Relaxed structures: P63/mmc Ru(0001) on I-42m Cu2HgSiTe4(110)

16 cells of Ru(0001) on 2 of Cu2HgSiTe4(110), with [5-4-10] along [1-11]; the film is strained by +4.1% and −2.9% in the plane and +0.0% along its normal. The learned potential PET-MAD placed the film on the substrate, for up to three pairs of terminations. DFT then relaxed up to 6 Å on each side of the interface, with the rest of the substrate held and the rest of the film rigid, and the same atoms of each slab alone.

The interface (Cu24Hg12Ru96Si12Te48), relaxed in r2SCAN+rVV10:
192
Lattice="7.3147 0 0 2.9304 13.9571 0 0 0 50.4" pbc="T T F"
Te 6.48 0.96 6.631
Te 4.288 7.938 6.631
Cu 4.273 0.499 7.481
Cu 2.081 7.477 7.481
Te 5.495 4.478 8.597
Te 3.303 11.456 8.597
Si 7.286 0.018 8.752
Si 5.094 6.997 8.752
Te 2.431 0.739 9.049
Te 7.554 7.718 9.049
Hg 3.092 3.498 9.413
Hg 8.215 10.477 9.413
Te 6.084 0.94 10.833
Te 3.892 7.918 10.833
Cu 6.084 3.532 10.925
Cu 3.892 10.51 10.925
Cu 1.551 6.949 11.111
Cu 6.673 13.927 11.111
Te 1.226 4.424 11.268
Te 6.348 11.402 11.268
Hg 0 0 13.219
Te 2.676 0.945 13.219
Si 2.561 3.489 13.219
Te 5.023 4.142 13.219
Hg 5.123 6.979 13.219
Te 7.798 7.924 13.219
Si 7.684 10.468 13.219
Te 2.83 11.121 13.219
Te 1.273 4.435 15.202
Te 6.396 11.413 15.202
Cu 3.657 0 15.384
Cu 6.219 3.489 15.384
Cu 1.465 6.979 15.384
Cu 4.027 10.468 15.384
Te 6.027 0.945 15.565
Te 3.835 7.924 15.565
Si 0 0 17.548
Te 2.461 0.653 17.548
Hg 2.561 3.489 17.548
Te 5.237 4.435 17.548
Si 5.123 6.979 17.548
Te 7.584 7.632 17.548
Hg 7.684 10.468 17.548
Te 3.045 11.413 17.548
Te 6.027 0.945 19.531
Te 3.835 7.924 19.531
Cu 3.657 0 19.712
Cu 6.219 3.489 19.712
Cu 1.465 6.979 19.712
Cu 4.027 10.468 19.712
Te 1.273 4.435 19.893
Te 6.396 11.413 19.893
Hg 0 0 21.876
Te 2.676 0.945 21.876
Si 2.561 3.489 21.876
Te 5.023 4.142 21.876
Hg 5.123 6.979 21.876
Te 7.798 7.924 21.876
Si 7.684 10.468 21.876
Te 2.83 11.121 21.876
Te 1.273 4.435 23.859
Te 6.396 11.413 23.859
Cu 3.657 0 24.04
Cu 6.219 3.489 24.04
Cu 1.465 6.979 24.04
Cu 4.027 10.468 24.04
Te 6.027 0.945 24.222
Te 3.835 7.924 24.222
Si 0 0 26.205
Te 2.461 0.653 26.205
Hg 2.561 3.489 26.205
Te 5.237 4.435 26.205
Si 5.123 6.979 26.205
Te 7.584 7.632 26.205
Hg 7.684 10.468 26.205
Te 3.045 11.413 26.205
Cu 1.715 6.694 28.064
Te 3.842 8.113 28.107
Cu 6.685 13.419 28.058
Te 5.919 0.813 28.159
Cu 6.116 3.334 28.414
Te 1.144 4.294 28.499
Cu 4.059 10.755 28.506
Te 6.562 10.999 28.773
Te 4.321 4.844 29.499
Hg 5.011 8.218 30.846
Hg 6.705 0.866 30.882
Te 9.779 11.761 30.92
Cu 4.875 10.933 31.045
Te 2.556 2.399 31.085
Cu 5.729 3.29 31.089
Te 6.812 5.761 31.11
Te 1.942 8.014 31.075
Te 6.189 13.445 31.159
Si 7.125 10.145 31.44
Si 2.719 5.018 31.527
Ru 1.371 6.272 33.005
Ru 8.05 11.507 33.144
Ru 2.066 0.957 33.22
Ru 4.316 2.775 33.241
Ru 4.668 0.159 33.29
Ru 6.819 1.913 33.325
Ru 1.694 3.602 33.286
Ru 6.437 4.461 33.347
Ru 6.054 7.087 33.306
Ru 3.57 7.992 33.282
Ru 8.243 8.906 33.294
Ru 5.692 9.685 33.262
Ru 3.239 10.642 33.303
Ru 5.356 12.3 33.326
Ru 2.835 13.222 33.288
Ru 4.004 5.399 33.372
Ru 0.54 0.707 35.343
Ru 5.288 1.596 35.339
Ru 2.732 2.441 35.316
Ru 2.353 5.092 35.325
Ru 7.142 5.956 35.338
Ru 1.985 7.677 35.322
Ru 8.95 10.33 35.31
Ru 6.409 11.16 35.327
Ru 8.589 12.933 35.345
Ru 6.041 13.793 35.328
Ru 7.489 3.325 35.372
Ru 4.906 4.184 35.389
Ru 4.553 6.844 35.403
Ru 6.729 8.545 35.356
Ru 4.178 9.422 35.371
Ru 3.81 12.043 35.351
Ru 4.668 0.134 37.48
Ru 2.108 1.013 37.45
Ru 6.86 1.882 37.463
Ru 4.289 2.746 37.475
Ru 1.755 3.631 37.465
Ru 6.503 4.508 37.465
Ru 3.925 5.368 37.489
Ru 1.375 6.247 37.453
Ru 6.132 7.115 37.48
Ru 3.552 7.993 37.487
Ru 8.326 8.868 37.466
Ru 5.767 9.739 37.455
Ru 3.204 10.61 37.471
Ru 7.963 11.479 37.456
Ru 5.401 12.354 37.452
Ru 2.832 13.229 37.466
Ru 0.547 0.704 39.592
Ru 5.301 1.577 39.592
Ru 2.742 2.449 39.592
Ru 7.496 3.321 39.592
Ru 4.937 4.194 39.592
Ru 2.377 5.066 39.592
Ru 7.132 5.938 39.592
Ru 4.572 6.81 39.592
Ru 2.012 7.683 39.592
Ru 6.767 8.555 39.592
Ru 4.207 9.427 39.592
Ru 8.962 10.3 39.592
Ru 6.402 11.172 39.592
Ru 3.842 12.044 39.592
Ru 8.597 12.917 39.592
Ru 6.037 13.789 39.592
Ru 4.668 0.14 41.736
Ru 2.108 1.012 41.736
Ru 6.863 1.884 41.736
Ru 4.303 2.757 41.736
Ru 1.743 3.629 41.736
Ru 6.498 4.501 41.736
Ru 3.938 5.373 41.736
Ru 1.378 6.246 41.736
Ru 6.133 7.118 41.736
Ru 3.573 7.99 41.736
Ru 8.328 8.863 41.736
Ru 5.768 9.735 41.736
Ru 3.208 10.607 41.736
Ru 7.963 11.48 41.736
Ru 5.403 12.352 41.736
Ru 2.843 13.224 41.736
Ru 0.565 0.704 43.788
Ru 5.319 1.576 43.788
Ru 2.76 2.449 43.788
Ru 7.514 3.321 43.788
Ru 4.955 4.193 43.788
Ru 2.395 5.066 43.788
Ru 7.15 5.938 43.788
Ru 4.59 6.81 43.788
Ru 2.03 7.683 43.788
Ru 6.785 8.555 43.788
Ru 4.225 9.427 43.788
Ru 8.98 10.3 43.788
Ru 6.42 11.172 43.788
Ru 3.86 12.044 43.788
Ru 8.615 12.916 43.788
Ru 6.055 13.789 43.788

The strained slab of P63/mmc Ru(0001) alone (Ru96), relaxed in r2SCAN+rVV10:
96
Lattice="7.3147 0 0 2.9304 13.9571 0 0 0 24" pbc="T T F"
Ru 4.633 0.161 6.774
Ru 2.073 1.033 6.774
Ru 6.828 1.905 6.774
Ru 4.268 2.777 6.774
Ru 1.709 3.65 6.774
Ru 6.463 4.522 6.774
Ru 3.903 5.394 6.774
Ru 1.344 6.267 6.774
Ru 6.098 7.139 6.774
Ru 3.539 8.011 6.774
Ru 8.293 8.884 6.774
Ru 5.733 9.756 6.774
Ru 3.174 10.628 6.774
Ru 7.928 11.501 6.774
Ru 5.369 12.373 6.774
Ru 2.809 13.245 6.774
Ru 0.518 0.721 8.802
Ru 5.273 1.593 8.802
Ru 2.713 2.466 8.802
Ru 7.468 3.338 8.802
Ru 4.908 4.21 8.802
Ru 2.348 5.083 8.802
Ru 7.103 5.955 8.802
Ru 4.543 6.827 8.802
Ru 1.984 7.7 8.802
Ru 6.738 8.572 8.802
Ru 4.178 9.444 8.802
Ru 8.933 10.316 8.802
Ru 6.373 11.189 8.802
Ru 3.814 12.061 8.802
Ru 8.569 12.934 8.802
Ru 6.009 13.806 8.802
Ru 4.644 0.153 10.934
Ru 2.085 1.025 10.934
Ru 6.84 1.897 10.934
Ru 4.28 2.77 10.934
Ru 1.72 3.642 10.934
Ru 6.475 4.514 10.934
Ru 3.915 5.387 10.934
Ru 1.355 6.259 10.934
Ru 6.11 7.131 10.934
Ru 3.55 8.004 10.934
Ru 8.305 8.876 10.934
Ru 5.745 9.748 10.934
Ru 3.185 10.621 10.934
Ru 7.94 11.493 10.934
Ru 5.38 12.365 10.934
Ru 2.82 13.238 10.934
Ru 0.525 0.718 13.057
Ru 5.28 1.59 13.057
Ru 2.72 2.462 13.057
Ru 7.475 3.334 13.057
Ru 4.915 4.207 13.057
Ru 2.355 5.079 13.057
Ru 7.11 5.951 13.057
Ru 4.55 6.824 13.057
Ru 1.99 7.696 13.057
Ru 6.745 8.568 13.057
Ru 4.185 9.441 13.057
Ru 8.94 10.313 13.057
Ru 6.38 11.185 13.057
Ru 3.821 12.058 13.057
Ru 8.575 12.93 13.057
Ru 6.016 13.802 13.057
Ru 4.646 0.153 15.201
Ru 2.086 1.025 15.201
Ru 6.841 1.897 15.201
Ru 4.281 2.77 15.201
Ru 1.721 3.642 15.201
Ru 6.476 4.514 15.201
Ru 3.916 5.387 15.201
Ru 1.357 6.259 15.201
Ru 6.111 7.131 15.201
Ru 3.551 8.004 15.201
Ru 8.306 8.876 15.201
Ru 5.747 9.748 15.201
Ru 3.187 10.621 15.201
Ru 7.941 11.493 15.201
Ru 5.382 12.365 15.201
Ru 2.822 13.238 15.201
Ru 0.543 0.717 17.253
Ru 5.298 1.59 17.253
Ru 2.738 2.462 17.253
Ru 7.493 3.334 17.253
Ru 4.933 4.207 17.253
Ru 2.373 5.079 17.253
Ru 7.128 5.951 17.253
Ru 4.568 6.824 17.253
Ru 2.009 7.696 17.253
Ru 6.763 8.568 17.253
Ru 4.203 9.441 17.253
Ru 8.958 10.313 17.253
Ru 6.398 11.185 17.253
Ru 3.838 12.057 17.253
Ru 8.593 12.93 17.253
Ru 6.034 13.802 17.253
